Relaxed structures from a DFT study of these cases:
- MoO2Cl2 adsorbed on a full inhibitor layer of acetic acid (bound by AcOH + OH* → C2H3O2* + H2O; 5.7 per nm²) on wurtzite CoO(0001) with 5.7 bridging OH per nm² (a model of cobalt's native oxide)
- the reaction [C2H3O2]* + MoO2Cl2 → Cl* + [C2H3O2]MoO2Cl* at a full inhibitor layer of acetic acid (bound by AcOH + OH* → C2H3O2* + H2O; 5.7 per nm²) on wurtzite CoO(0001) with 5.7 bridging OH per nm² (a model of cobalt's native oxide)
- the reaction MoO2Cl2 → MoO2Cl* + Cl* at a full inhibitor layer of acetic acid (bound by AcOH + OH* → C2H3O2* + H2O; 5.7 per nm²) on wurtzite CoO(0001) with 5.7 bridging OH per nm² (a model of cobalt's native oxide)
- MoO2Cl2 adsorbed on a full inhibitor layer of acetic acid (bound by AcOH + OH* → C2H3O2* + H2O; 5.7 per nm²), less one molecule per cell, on wurtzite CoO(0001) with 5.7 bridging OH per nm² (a model of cobalt's native oxide)
- the reaction O-H* + MoO2Cl2 → O-MoO2Cl* + HCl at a full inhibitor layer of acetic acid (bound by AcOH + OH* → C2H3O2* + H2O; 5.7 per nm²), less one molecule per cell, on wurtzite CoO(0001) with 5.7 bridging OH per nm² (a model of cobalt's native oxide)
- the reaction [C2H3O2]* + MoO2Cl2 → Cl* + [C2H3O2]MoO2Cl* at a full inhibitor layer of acetic acid (bound by AcOH + OH* → C2H3O2* + H2O; 5.7 per nm²), less one molecule per cell, on wurtzite CoO(0001) with 5.7 bridging OH per nm² (a model of cobalt's native oxide)

They can include metastable forms and reference structures, such as a clean host or a free molecule. Learned potentials proposed many of the starting structures, and made any amorphous part.

A slab (C16Cl2Co48H32MoO66, net moment 0.2 μB), relaxed in r2SCAN+rVV10 with the first 40 atoms held:
165
Lattice="12.7368 0 0 -6.3684 11.0304 0 0 0 30" pbc="T T F"
H 1.754 0.906 6
H 8.122 0.905 6.001
H 0.161 3.662 6
H 6.529 3.664 6.001
H -1.429 6.42 6.001
H 4.937 6.42 6
H -3.023 9.176 6.001
H 3.343 9.177 6.001
O 1.616 0.841 6.953
O 7.983 0.842 6.953
O 4.662 0.851 7.036
O 11.029 0.853 7.035
O 0.023 3.599 6.952
O 3.07 3.609 7.035
O 6.391 3.6 6.953
O 9.437 3.61 7.036
O -1.568 6.356 6.953
O 1.477 6.366 7.035
O 4.799 6.357 6.953
O 7.845 6.368 7.035
O -3.161 9.113 6.953
O -0.115 9.124 7.035
O 3.206 9.114 6.953
O 6.253 9.125 7.036
Co -0.131 1.685 7.573
Co 6.237 1.686 7.574
Co -1.722 4.443 7.574
Co 4.645 4.444 7.575
Co -3.314 7.199 7.574
Co 3.053 7.201 7.575
Co -4.906 9.958 7.574
Co 1.461 9.959 7.574
Co 3.227 1.888 7.74
Co 9.595 1.89 7.74
Co 1.635 4.645 7.739
Co 8.002 4.647 7.74
Co 0.044 7.403 7.741
Co 6.411 7.405 7.74
Co -1.549 10.16 7.74
Co 4.818 10.162 7.739
O -0.059 1.846 9.534
O 6.339 1.806 9.531
O -1.671 4.605 9.527
O 4.723 4.598 9.541
O 3.133 7.337 9.539
O -3.25 7.351 9.537
O -4.76 10.135 9.519
O 1.597 10.099 9.513
O 3.176 1.83 9.687
O 9.537 1.829 9.689
O 1.555 4.572 9.687
O 7.897 4.585 9.676
O -0.023 7.319 9.672
O 6.307 7.341 9.678
O -1.63 10.084 9.682
O 4.775 10.135 9.678
Co 1.526 0.932 10.21
Co 7.917 0.888 10.22
Co 6.285 3.637 10.215
Co -0.099 3.678 10.21
Co -1.671 6.433 10.215
Co 0.012 9.191 10.233
Co 3.167 9.173 10.204
Co 6.398 9.216 10.246
Co 4.775 0.906 10.322
Co 3.166 3.679 10.33
Co 9.505 3.687 10.31
Co 1.575 6.423 10.336
Co 4.696 6.416 10.264
Co 7.918 6.44 10.312
Co -3.243 9.163 10.276
Co 11.136 0.94 10.373
O 3.291 9.155 12.138
O 7.962 0.783 12.158
O 1.508 0.949 12.151
O 6.295 3.529 12.155
O -0.144 3.697 12.152
O -1.604 6.449 12.154
O 4.726 6.397 12.226
O -3.193 9.102 12.235
O 0.057 9.2 12.166
O 6.461 9.238 12.177
O 4.75 0.866 12.281
O 11.094 0.927 12.346
O 3.138 3.66 12.297
O 9.428 3.676 12.261
O 1.541 6.404 12.298
O 7.862 6.415 12.26
Co -1.702 4.635 12.834
Co -1.568 10.027 12.845
Co 1.693 10.004 12.846
Co 6.407 1.715 12.869
Co 3.128 1.791 12.874
Co 9.45 1.825 12.899
Co -0.033 1.892 12.895
Co 1.486 4.536 12.869
Co 4.783 4.543 12.851
Co 7.798 4.554 12.887
Co -3.22 7.266 12.89
Co -0.041 7.385 12.877
Co 3.161 7.355 12.873
Co 6.288 7.41 12.851
Co 4.85 10.079 12.879
Co -4.706 10.167 12.859
O 5.131 4.712 14.749
O -2.058 4.865 14.734
O 3.06 1.384 14.77
O 6.785 1.63 14.776
O 9.03 1.83 14.794
O 0.086 2.295 14.794
O 1.164 4.275 14.763
O 7.381 4.682 14.795
O -3.175 6.821 14.792
O -0.324 7.698 14.786
O 2.906 7.692 14.769
O 6.238 7.814 14.757
O -1.447 9.653 14.753
O 1.927 9.722 14.763
O 5.176 9.802 14.785
O -4.437 10.464 14.765
C 2.534 0.387 15.343
C 0.529 3.349 15.343
C 6.242 4.779 15.344
C -2.692 5.783 15.33
C -0.918 8.668 15.341
C 2.444 8.718 15.342
C 5.829 8.866 15.332
C 7.909 1.671 15.356
C 2.609 0.331 16.839
C 7.927 1.52 16.849
C 0.285 3.493 16.815
C 6.22 5.007 16.828
C -2.874 5.606 16.81
C -1.044 8.643 16.838
C 2.542 8.775 16.836
C 6.136 8.988 16.797
H -0.762 3.272 17.02
H 9.418 4.626 16.986
H 6.745 5.94 17.035
H 7.191 8.762 16.951
H 8.465 0.604 17.096
H -2.084 8.414 17.078
H 3.374 9.432 17.096
H 3.303 1.078 17.219
H 0.542 4.495 17.151
H 5.198 5.063 17.193
H -3.508 6.385 17.226
H -0.821 9.629 17.245
H 5.904 9.984 17.166
H -3.456 10.363 17.151
H 1.614 0.512 17.25
H 6.918 1.479 17.253
H 8.485 2.345 17.294
H 6.758 4.204 17.333
H -1.898 5.616 17.297
H 2.723 7.786 17.25
H -0.401 7.885 17.277
H 5.551 8.247 17.346
H 1.644 9.216 17.264
H 0.887 2.761 17.354
O -0.062 0.89 19.039
O 3.755 10.928 19.077
Cl 10.353 3.094 19.611
Mo 11.176 0.993 19.804
Cl 11.405 0.491 21.993

A slab (C16Cl2Co48H32MoO66, net moment 0.3 μB), relaxed in r2SCAN+rVV10 with the first 40 atoms held:
165
Lattice="12.7368 0 0 -6.3684 11.0304 0 0 0 30" pbc="T T F"
H 1.754 0.906 6
H 8.122 0.905 6.001
H 0.161 3.662 6
H 6.529 3.664 6.001
H -1.429 6.42 6.001
H 4.937 6.42 6
H -3.023 9.176 6.001
H 3.343 9.177 6.001
O 1.616 0.841 6.953
O 7.983 0.842 6.953
O 4.662 0.851 7.036
O 11.029 0.853 7.035
O 0.023 3.599 6.952
O 3.07 3.609 7.035
O 6.391 3.6 6.953
O 9.437 3.61 7.036
O -1.568 6.356 6.953
O 1.477 6.366 7.035
O 4.799 6.357 6.953
O 7.845 6.368 7.035
O -3.161 9.113 6.953
O -0.115 9.124 7.035
O 3.206 9.114 6.953
O 6.253 9.125 7.036
Co -0.131 1.685 7.573
Co 6.237 1.686 7.574
Co -1.722 4.443 7.574
Co 4.645 4.444 7.575
Co -3.314 7.199 7.574
Co 3.053 7.201 7.575
Co -4.906 9.958 7.574
Co 1.461 9.959 7.574
Co 3.227 1.888 7.74
Co 9.595 1.89 7.74
Co 1.635 4.645 7.739
Co 8.002 4.647 7.74
Co 0.044 7.403 7.741
Co 6.411 7.405 7.74
Co -1.549 10.16 7.74
Co 4.818 10.162 7.739
O -0.056 1.841 9.534
O 6.339 1.805 9.53
O -1.67 4.603 9.527
O 4.726 4.596 9.54
O -3.247 7.348 9.538
O 3.131 7.334 9.54
O -4.758 10.129 9.52
O 1.6 10.096 9.513
O 3.178 1.828 9.687
O 9.54 1.828 9.689
O 1.555 4.572 9.687
O 7.899 4.583 9.675
O -0.019 7.316 9.673
O 6.309 7.337 9.679
O -1.629 10.08 9.682
O 4.777 10.128 9.678
Co 1.53 0.925 10.208
Co 7.919 0.886 10.215
Co 6.287 3.635 10.214
Co -0.096 3.675 10.206
Co -1.668 6.43 10.215
Co 0.013 9.188 10.233
Co 3.169 9.168 10.208
Co 6.401 9.212 10.248
Co 4.776 0.902 10.321
Co 3.167 3.679 10.326
Co 9.506 3.685 10.312
Co 1.576 6.421 10.346
Co 4.695 6.415 10.265
Co 7.921 6.436 10.312
Co -3.24 9.158 10.281
Co 11.138 0.935 10.369
O 1.514 0.942 12.148
O -0.14 3.691 12.147
O 3.293 9.152 12.142
O 7.961 0.787 12.151
O 6.3 3.532 12.153
O -1.599 6.445 12.154
O 4.718 6.401 12.227
O -3.191 9.096 12.242
O 0.055 9.198 12.165
O 6.467 9.236 12.181
O 4.753 0.863 12.281
O 11.091 0.919 12.34
O 3.134 3.661 12.291
O 9.427 3.677 12.263
O 1.544 6.401 12.31
O 7.867 6.411 12.262
Co 4.781 4.544 12.839
Co -1.697 4.629 12.829
Co 6.29 7.403 12.842
Co 1.691 10.008 12.834
Co 6.407 1.719 12.867
Co 3.132 1.793 12.865
Co 9.452 1.823 12.893
Co -0.032 1.883 12.879
Co 1.484 4.531 12.879
Co 7.8 4.554 12.9
Co -3.215 7.26 12.897
Co -0.04 7.384 12.881
Co 3.158 7.358 12.895
Co -1.568 10.026 12.852
Co 4.854 10.074 12.882
Co -4.7 10.165 12.868
O 5.129 4.672 14.736
O -2.039 4.849 14.731
O 6.233 7.791 14.749
O 3.057 1.406 14.766
O 6.787 1.629 14.773
O 9.034 1.814 14.789
O 0.069 2.263 14.78
O 1.152 4.241 14.767
O 7.379 4.659 14.813
O -3.159 6.803 14.795
O -0.315 7.703 14.79
O 2.906 7.726 14.792
O -1.443 9.655 14.76
O 1.924 9.755 14.754
O 5.193 9.791 14.79
O -4.435 10.483 14.775
C 2.521 0.42 15.345
C 0.519 3.308 15.34
C 6.232 4.716 15.349
C -2.665 5.77 15.332
C -0.903 8.675 15.348
C 2.442 8.761 15.347
C 5.84 8.845 15.328
C 7.913 1.66 15.351
C 2.569 0.394 16.845
C 7.923 1.54 16.848
C 0.32 3.431 16.82
C 6.145 4.843 16.841
C -2.811 5.61 16.818
C -1.008 8.658 16.847
C 2.537 8.841 16.842
C 6.167 8.956 16.789
H 7.235 8.776 16.916
H 9.637 4.582 17.036
H -0.559 2.87 17.132
H 0.244 4.479 17.1
H 5.529 5.712 17.075
H -2.04 8.408 17.103
H 3.453 9.385 17.086
H 1.55 0.48 17.228
H 8.761 0.921 17.161
H 6.979 1.139 17.21
H 3.176 1.211 17.229
H 5.63 3.968 17.242
H -3.542 6.31 17.215
H -0.803 9.653 17.242
H 5.899 9.936 17.177
H -3.403 10.465 17.176
H 8.069 2.537 17.27
H 1.203 3.02 17.316
H 7.126 4.948 17.295
H -1.842 5.787 17.289
H 2.589 7.846 17.277
H -0.341 7.918 17.285
H 5.631 8.18 17.338
H 1.699 9.399 17.253
O 3.162 3.962 18.691
O 1.367 6.034 18.805
Mo 2.686 5.316 19.571
Cl 4.393 6.8 19.688
Cl 2.102 4.693 21.662

A slab (C16Cl2Co48H32MoO66), relaxed in r2SCAN+rVV10 with the first 40 atoms held:
165
Lattice="12.7368 0 0 -6.3684 11.0304 0 0 0 30" pbc="T T F"
H 1.754 0.906 6
H 8.122 0.905 6.001
H 0.161 3.662 6
H 6.529 3.664 6.001
H -1.429 6.42 6.001
H 4.937 6.42 6
H -3.023 9.176 6.001
H 3.343 9.177 6.001
O 1.616 0.841 6.953
O 7.983 0.842 6.953
O 4.662 0.851 7.036
O 11.029 0.853 7.035
O 0.023 3.599 6.952
O 3.07 3.609 7.035
O 6.391 3.6 6.953
O 9.437 3.61 7.036
O -1.568 6.356 6.953
O 1.477 6.366 7.035
O 4.799 6.357 6.953
O 7.845 6.368 7.035
O -3.161 9.113 6.953
O -0.115 9.124 7.035
O 3.206 9.114 6.953
O 6.253 9.125 7.036
Co -0.131 1.685 7.573
Co 6.237 1.686 7.574
Co -1.722 4.443 7.574
Co 4.645 4.444 7.575
Co -3.314 7.199 7.574
Co 3.053 7.201 7.575
Co -4.906 9.958 7.574
Co 1.461 9.959 7.574
Co 3.227 1.888 7.74
Co 9.595 1.89 7.74
Co 1.635 4.645 7.739
Co 8.002 4.647 7.74
Co 0.044 7.403 7.741
Co 6.411 7.405 7.74
Co -1.549 10.16 7.74
Co 4.818 10.162 7.739
O -0.07 1.838 9.541
O 6.336 1.802 9.53
O -1.675 4.606 9.529
O 4.722 4.598 9.536
O -3.249 7.351 9.536
O 3.135 7.352 9.536
O -4.763 10.137 9.523
O 1.598 10.097 9.515
O 3.159 1.823 9.684
O 9.548 1.825 9.696
O 1.55 4.575 9.688
O 7.903 4.577 9.674
O -0.033 7.323 9.671
O 6.308 7.341 9.68
O -1.635 10.075 9.68
O 4.775 10.146 9.684
Co 1.513 0.929 10.227
Co 7.922 0.886 10.212
Co 6.285 3.636 10.203
Co -0.105 3.674 10.204
Co -1.675 6.43 10.221
Co 0.011 9.193 10.239
Co 3.17 9.183 10.22
Co 6.394 9.219 10.244
Co 4.763 0.899 10.302
Co 3.164 3.674 10.314
Co 9.508 3.68 10.32
Co 1.573 6.436 10.315
Co 4.69 6.417 10.253
Co 7.922 6.432 10.3
Co -3.248 9.159 10.279
Co 11.136 0.939 10.412
O 6.295 3.535 12.141
O 7.96 0.782 12.152
O 1.488 0.951 12.172
O -0.139 3.698 12.15
O -1.601 6.447 12.161
O 4.708 6.388 12.215
O 7.873 6.402 12.249
O -3.203 9.09 12.242
O 0.055 9.21 12.173
O 3.305 9.171 12.158
O 6.456 9.236 12.179
O 4.72 0.854 12.26
O 3.143 3.648 12.279
O 9.429 3.67 12.274
O 1.542 6.435 12.277
O 11.096 0.934 12.404
Co 6.381 1.709 12.81
Co 4.78 4.537 12.845
Co -1.696 4.632 12.84
Co 1.499 4.561 12.802
Co 6.288 7.389 12.796
Co -1.58 10.024 12.844
Co 3.118 1.789 12.88
Co 9.43 1.823 12.922
Co -0.029 1.918 12.941
Co 7.798 4.549 12.893
Co -3.219 7.255 12.903
Co -0.044 7.394 12.88
Co 3.162 7.365 12.877
Co 1.693 10.008 12.853
Co 4.865 10.076 12.922
Co -4.71 10.163 12.86
O 6.66 1.612 14.727
O 1.274 4.372 14.714
O 5.117 4.658 14.748
O -2.039 4.837 14.748
O 6.254 7.72 14.711
O 3.063 1.367 14.78
O 8.898 1.859 14.804
O 0.201 2.395 14.832
O 7.368 4.638 14.803
O -3.179 6.78 14.801
O -0.323 7.703 14.794
O 2.909 7.702 14.78
O -1.473 9.643 14.755
O 1.946 9.741 14.78
O 5.237 9.727 14.827
O -4.467 10.465 14.774
C 7.764 1.696 15.337
C 0.691 3.449 15.343
C 6.226 4.698 15.349
C -2.694 5.743 15.34
C -0.932 8.666 15.345
C 5.888 8.76 15.326
C 2.513 0.383 15.35
C 2.456 8.731 15.352
C 7.711 1.577 16.835
C 0.562 3.633 16.829
C 6.178 4.867 16.84
C -2.89 5.562 16.818
C -1.064 8.642 16.843
C 6.244 8.809 16.786
C 2.565 0.336 16.85
Cl 11.109 0.989 16.884
H 7.222 8.35 16.926
C 2.556 8.784 16.85
H 9.599 4.521 17.023
H 6.184 5.941 17.042
H 8.079 0.584 17.103
H -0.492 3.806 17.056
H -2.099 8.388 17.08
H 3.389 9.445 17.102
H 1.565 0.543 17.24
H 3.264 1.073 17.238
H 6.69 1.689 17.193
H 5.259 4.447 17.241
H 1.149 4.488 17.153
H 9.068 6.221 17.193
H -0.866 9.634 17.249
H 6.245 9.829 17.156
H -3.528 10.365 17.176
H 8.365 2.316 17.296
H 7.053 4.429 17.315
H -1.951 5.782 17.331
H 2.743 7.795 17.262
H -0.405 7.9 17.286
H 5.508 8.228 17.348
H 1.655 9.216 17.28
H 0.877 2.734 17.357
Mo 10.952 1.416 19.062
O 10.335 2.966 19.287
O -0.248 1.376 19.741
Cl 3.254 10.919 20.06

A slab (C16Co48H32O64), relaxed in r2SCAN+rVV10 with the first 40 atoms held:
160
Lattice="12.7368 0 0 -6.3684 11.0304 0 0 0 25" pbc="T T F"
H 1.754 0.906 6.001
H 8.122 0.905 6.001
H 0.161 3.662 6
H 6.529 3.664 6.001
H -1.429 6.42 6.001
H 4.937 6.42 6.001
H -3.023 9.176 6.001
H 3.343 9.177 6.001
O 1.616 0.841 6.953
O 7.983 0.842 6.953
O 4.662 0.851 7.036
O 11.029 0.853 7.035
O 0.023 3.599 6.952
O 3.07 3.609 7.035
O 6.391 3.6 6.953
O 9.437 3.61 7.036
O -1.568 6.356 6.953
O 1.477 6.366 7.035
O 4.799 6.357 6.953
O 7.845 6.368 7.035
O -3.161 9.113 6.953
O -0.115 9.124 7.035
O 3.206 9.114 6.953
O 6.253 9.125 7.036
Co -0.131 1.685 7.573
Co 6.237 1.686 7.574
Co -1.722 4.443 7.574
Co 4.645 4.444 7.574
Co -3.314 7.199 7.574
Co 3.053 7.201 7.574
Co -4.906 9.958 7.574
Co 1.461 9.959 7.574
Co 3.227 1.888 7.74
Co 9.595 1.89 7.74
Co 1.635 4.645 7.739
Co 8.002 4.647 7.74
Co 0.044 7.403 7.741
Co 6.411 7.405 7.739
Co -1.549 10.16 7.74
Co 4.818 10.162 7.739
O -0.044 1.824 9.536
O 6.352 1.785 9.531
O -1.654 4.582 9.529
O 4.738 4.572 9.543
O -3.232 7.329 9.537
O 3.149 7.315 9.541
O -4.75 10.11 9.522
O 1.61 10.076 9.514
O 3.181 1.81 9.688
O 9.544 1.812 9.69
O 1.565 4.554 9.689
O 7.908 4.565 9.676
O -0.014 7.303 9.673
O 6.319 7.322 9.679
O -1.617 10.066 9.682
O 4.78 10.115 9.678
Co 1.537 0.905 10.216
Co 7.93 0.863 10.224
Co 6.301 3.613 10.22
Co -0.084 3.656 10.219
Co -1.654 6.409 10.222
Co 3.177 9.149 10.214
Co 0.024 9.171 10.239
Co 6.402 9.195 10.243
Co 4.783 0.885 10.316
Co 3.175 3.657 10.329
Co 9.518 3.667 10.31
Co 1.584 6.404 10.333
Co 4.711 6.392 10.266
Co 7.933 6.417 10.305
Co -3.227 9.141 10.275
Co 11.144 0.919 10.367
O 7.965 0.774 12.163
O 1.514 0.934 12.158
O 6.301 3.523 12.162
O -0.136 3.682 12.163
O -1.601 6.434 12.161
O 4.73 6.381 12.23
O -3.188 9.096 12.236
O 3.291 9.138 12.151
O 0.067 9.183 12.173
O 6.463 9.221 12.176
O 4.762 0.851 12.279
O 11.105 0.911 12.344
O 3.146 3.641 12.299
O 9.438 3.662 12.263
O 1.552 6.388 12.3
O 7.88 6.402 12.256
Co -1.694 4.621 12.847
Co 6.302 7.39 12.836
Co -1.558 10.015 12.845
Co 6.413 1.708 12.872
Co 3.14 1.774 12.871
Co 9.462 1.812 12.894
Co -0.024 1.878 12.901
Co 1.495 4.524 12.87
Co 4.787 4.528 12.858
Co 7.812 4.545 12.888
Co -3.212 7.262 12.896
Co 3.168 7.336 12.886
Co -0.035 7.367 12.878
Co 1.697 9.997 12.856
Co 4.854 10.067 12.878
Co -4.706 10.15 12.857
O 6.247 7.785 14.746
O 3.075 1.356 14.77
O 6.792 1.642 14.784
O 9.04 1.818 14.792
O 0.101 2.274 14.807
O 1.18 4.254 14.77
O 5.142 4.708 14.757
O 7.392 4.68 14.798
O -2.053 4.862 14.75
O -3.162 6.824 14.801
O -0.304 7.682 14.791
O 2.922 7.692 14.787
O -1.434 9.634 14.755
O 1.937 9.721 14.779
O 5.191 9.777 14.787
O -4.434 10.442 14.769
C 2.545 0.362 15.34
C 0.546 3.329 15.35
C 6.255 4.784 15.346
C -2.678 5.789 15.341
C -0.892 8.656 15.342
C 5.847 8.837 15.322
C 7.919 1.676 15.356
C 2.471 8.725 15.353
C 2.627 0.306 16.839
C 0.309 3.476 16.826
C 6.238 5.026 16.828
C -2.848 5.627 16.826
C -0.991 8.648 16.843
C 2.604 8.803 16.848
C 6.174 8.954 16.785
C 7.94 1.538 16.853
H 7.229 8.716 16.925
H -0.734 3.248 17.042
H 9.441 4.652 17.017
H 6.79 5.945 17.027
H 8.481 0.625 17.102
H -2.028 8.434 17.108
H 3.428 9.485 17.07
H 1.633 0.498 17.248
H 3.328 1.048 17.216
H 0.566 4.48 17.156
H 5.217 5.113 17.192
H -3.474 6.414 17.238
H -0.747 9.637 17.233
H 5.957 9.953 17.154
H -3.447 10.336 17.151
H 6.932 1.497 17.259
H 8.497 2.37 17.287
H 6.752 4.212 17.341
H -1.866 5.642 17.302
H 2.824 7.824 17.269
H -0.347 7.887 17.277
H 5.587 8.219 17.341
H 1.702 9.22 17.29
H 0.928 2.753 17.36

A slab (C16Co48H32O64), relaxed in r2SCAN+rVV10 with the first 40 atoms held:
160
Lattice="12.7368 0 0 -6.3684 11.0304 0 0 0 25" pbc="T T F"
H 1.754 0.906 6.001
H 8.122 0.905 6.001
H 0.161 3.662 6
H 6.529 3.664 6.001
H -1.429 6.42 6.001
H 4.937 6.42 6.001
H -3.023 9.176 6.001
H 3.343 9.177 6.001
O 1.616 0.841 6.953
O 7.983 0.842 6.953
O 4.662 0.851 7.036
O 11.029 0.853 7.035
O 0.023 3.599 6.952
O 3.07 3.609 7.035
O 6.391 3.6 6.953
O 9.437 3.61 7.036
O -1.568 6.356 6.953
O 1.477 6.366 7.035
O 4.799 6.357 6.953
O 7.845 6.368 7.035
O -3.161 9.113 6.953
O -0.115 9.124 7.035
O 3.206 9.114 6.953
O 6.253 9.125 7.036
Co -0.131 1.685 7.573
Co 6.237 1.686 7.574
Co -1.722 4.443 7.574
Co 4.645 4.444 7.574
Co -3.314 7.199 7.574
Co 3.053 7.201 7.574
Co -4.906 9.958 7.574
Co 1.461 9.959 7.574
Co 3.227 1.888 7.74
Co 9.595 1.89 7.74
Co 1.635 4.645 7.739
Co 8.002 4.647 7.74
Co 0.044 7.403 7.741
Co 6.411 7.405 7.739
Co -1.549 10.16 7.74
Co 4.818 10.162 7.739
O -0.042 1.821 9.536
O 6.352 1.784 9.531
O -1.653 4.58 9.529
O 4.74 4.572 9.543
O -3.231 7.328 9.538
O 3.149 7.315 9.541
O -4.75 10.107 9.522
O 1.612 10.075 9.514
O 3.182 1.806 9.687
O 9.547 1.812 9.69
O 1.565 4.555 9.688
O 7.91 4.565 9.675
O -0.013 7.302 9.673
O 6.32 7.32 9.679
O -1.617 10.065 9.682
O 4.781 10.114 9.678
Co 1.538 0.901 10.218
Co 7.931 0.863 10.221
Co 6.303 3.612 10.22
Co -0.082 3.652 10.215
Co -1.653 6.407 10.22
Co 3.179 9.148 10.217
Co 0.024 9.171 10.238
Co 6.403 9.193 10.245
Co 4.784 0.884 10.317
Co 3.176 3.654 10.322
Co 9.518 3.667 10.312
Co 1.586 6.405 10.334
Co 4.71 6.392 10.265
Co 7.934 6.416 10.306
Co -3.226 9.138 10.276
Co 11.146 0.917 10.367
O 7.964 0.777 12.16
O 1.516 0.931 12.16
O 6.307 3.523 12.161
O -0.133 3.677 12.159
O -1.599 6.431 12.16
O 4.723 6.383 12.229
O -3.186 9.091 12.238
O 3.293 9.139 12.154
O 0.066 9.182 12.171
O 6.464 9.218 12.178
O 4.765 0.852 12.281
O 11.107 0.909 12.345
O 3.145 3.637 12.29
O 9.437 3.666 12.265
O 1.553 6.389 12.302
O 7.881 6.4 12.258
Co 4.785 4.529 12.843
Co -1.688 4.617 12.841
Co 6.301 7.385 12.834
Co -1.558 10.015 12.844
Co 1.696 9.999 12.849
Co 6.415 1.712 12.876
Co 3.142 1.773 12.872
Co 9.464 1.813 12.887
Co -0.023 1.876 12.902
Co 1.497 4.523 12.863
Co 7.811 4.548 12.899
Co -3.208 7.258 12.899
Co 3.165 7.34 12.895
Co -0.035 7.367 12.877
Co -4.704 10.147 12.857
Co 4.857 10.065 12.885
O 5.138 4.659 14.742
O -2.025 4.849 14.747
O 6.233 7.765 14.744
O 3.08 1.351 14.772
O 6.8 1.629 14.787
O 9.048 1.796 14.786
O 0.12 2.259 14.811
O 1.212 4.231 14.761
O 7.388 4.657 14.814
O -3.153 6.8 14.8
O -0.303 7.684 14.791
O 2.921 7.707 14.797
O -1.432 9.636 14.755
O 1.93 9.733 14.772
O 5.206 9.771 14.793
O -4.423 10.435 14.769
C 2.555 0.354 15.341
C -2.658 5.77 15.339
C -0.886 8.661 15.342
C 5.853 8.822 15.323
C 7.931 1.649 15.355
C 0.598 3.299 15.352
C 6.242 4.703 15.351
C 2.47 8.745 15.354
C 2.635 0.302 16.84
C 0.459 3.43 16.842
C 6.163 4.802 16.847
C -2.814 5.612 16.826
C -0.977 8.658 16.844
C 2.61 8.844 16.847
C 6.196 8.93 16.783
C 7.955 1.517 16.852
H 7.247 8.675 16.91
H 9.599 4.593 17.04
H 8.781 0.874 17.148
H 0.276 4.472 17.099
H 5.412 5.545 17.116
H -2.007 8.417 17.116
H 3.47 9.486 17.051
H 1.663 0.592 17.246
H 3.397 0.985 17.207
H 7.007 1.134 17.223
H -0.335 2.788 17.216
H 5.823 3.839 17.235
H -3.523 6.334 17.224
H -0.758 9.654 17.228
H 5.996 9.931 17.158
H -3.529 10.314 17.165
H 8.133 2.506 17.281
H 1.408 3.14 17.302
H 7.127 5.052 17.282
H -1.841 5.754 17.301
H -0.31 7.916 17.277
H 2.784 7.864 17.287
H 5.605 8.201 17.343
H 1.735 9.319 17.284
